Relaxed crystal structures

BaBiS2F (P21/m), relaxed in r2SCAN+rVV10:
{"group": "P2_1/m", "cell": {"a": 4.284, "b": 4.154, "c": 14.046, "beta": 90.9}, "sites": [["Ba", "2e", 0.2574, 0.25, 0.1112], ["Bi", "2e", 0.274, 0.25, 0.627], ["S", "2e", 0.3214, 0.25, 0.3843], ["S", "2e", 0.239, 0.25, 0.8022], ["F", "2e", 0.7514, 0.25, 0.0013]]}

LaBiO2Se (Cmcm), relaxed in r2SCAN+rVV10:
{"group": "Cmcm", "cell": {"a": 5.589, "b": 12.305, "c": 5.577}, "sites": [["Bi", "4c", 0, 0.092, 0.25], ["La", "4c", 0, 0.3877, 0.25], ["Se", "4c", 0, 0.7472, 0.25], ["O", "8e", 0.2432, 0, 0]]}

LaBiO2Se (P4/mmm), relaxed in r2SCAN+rVV10:
{"group": "P4/mmm", "cell": {"a": 3.949, "c": 12.437}, "sites": [["Bi", "2h", 0.5, 0.5, 0.1444], ["La", "2g", 0, 0, 0.3453], ["Se", "1a", 0, 0, 0], ["Se", "1d", 0.5, 0.5, 0.5], ["O", "4i", 0, 0.5, 0.2431]]}

LaBiO2Se (I4mm), relaxed in r2SCAN+rVV10:
{"group": "I4mm", "cell": {"a": 3.946, "c": 12.348}, "sites": [["La", "2a", 0, 0, 0.36], ["Bi", "2a", 0, 0, 0.6567], ["Se", "2a", 0, 0, -0.0081], ["O", "4b", 0, 0.5, 0.2473]]}

PbBiO2Br (P4/mmm), relaxed in r2SCAN:
{"group": "P4/mmm", "cell": {"a": 3.976, "c": 13.106}, "sites": [["Bi", "2h", 0.5, 0.5, 0.1614], ["Pb", "2g", 0, 0, 0.3477], ["Br", "1a", 0, 0, 0], ["Br", "1d", 0.5, 0.5, 0.5], ["O", "4i", 0, 0.5, 0.2419]]}

PbBiO2Cl (P4/mmm), relaxed in r2SCAN:
{"group": "P4/mmm", "cell": {"a": 3.937, "c": 12.63}, "sites": [["Bi", "2h", 0.5, 0.5, 0.1567], ["Pb", "2g", 0, 0, 0.3523], ["Cl", "1a", 0, 0, 0], ["Cl", "1d", 0.5, 0.5, 0.5], ["O", "4i", 0, 0.5, 0.2415]]}

BiSbO2S (Cmcm), relaxed in r2SCAN:
{"group": "Cmcm", "cell": {"a": 5.368, "b": 11.863, "c": 5.338}, "sites": [["Sb", "4c", 0, 0.0849, 0.25], ["Bi", "4c", 0, 0.3679, 0.25], ["S", "4c", 0, 0.7469, 0.25], ["O", "8e", 0.238, 0, 0]]}

BiMgTe2I (C2/m), relaxed in r2SCAN:
{"group": "C2/m", "cell": {"a": 14.362, "b": 4.331, "c": 10.967, "beta": 89.36}, "sites": [["Bi", "4i", 0.2877, 0, 0.1876], ["Mg", "2a", 0, 0, 0], ["Mg", "2c", 0, 0, 0.5], ["Te", "4i", 0.0746, 0, 0.7529], ["Te", "4i", 0.3635, 0, 0.9404], ["I", "4i", 0.3715, 0, 0.5725]]}

BiCdSe2Cl (C2/m), relaxed in r2SCAN+rVV10:
{"group": "C2/m", "cell": {"a": 13.208, "b": 4.078, "c": 9.766, "beta": 87.65}, "sites": [["Bi", "4i", 0.2712, 0, 0.2047], ["Cd", "2a", 0, 0, 0], ["Cd", "2c", 0, 0, 0.5], ["Se", "4i", 0.087, 0, 0.7447], ["Se", "4i", 0.3587, 0, 0.9451], ["Cl", "4i", 0.3723, 0, 0.5778]]}

LaBiO2Te (I41/amd), relaxed in r2SCAN+rVV10:
{"group": "I4_1/amd", "origin": 2, "cell": {"a": 5.729, "c": 25.621}, "sites": [["Bi", "8e", 0, 0.25, 0.0439], ["La", "8e", 0, 0.25, 0.1994], ["Te", "4a", 0, 0.75, 0.125], ["Te", "4b", 0, 0.25, 0.375], ["O", "16f", 0.2432, 0, 0]]}

LaBiO2Te (C2/m), relaxed in r2SCAN+rVV10:
{"group": "C2/m", "cell": {"a": 13.413, "b": 4.058, "c": 8.082, "beta": 107.53}, "sites": [["Bi", "4i", 0.8404, 0, 0.1701], ["La", "4i", 0.8491, 0, 0.6737], ["Te", "2b", 0, 0.5, 0], ["Te", "2d", 0, 0.5, 0.5], ["O", "4i", 0.7499, 0, 0.3686], ["O", "4i", 0.7487, 0, 0.8817]]}

LaBiO2Te (P4/nmm), relaxed in r2SCAN+rVV10:
{"group": "P4/nmm", "origin": 2, "cell": {"a": 4.052, "c": 12.772}, "sites": [["Bi", "2c", 0.25, 0.25, 0.0929], ["La", "2c", 0.25, 0.25, 0.404], ["Te", "2c", 0.25, 0.25, 0.7565], ["O", "2a", 0.75, 0.25, 0], ["O", "2b", 0.75, 0.25, 0.5]]}
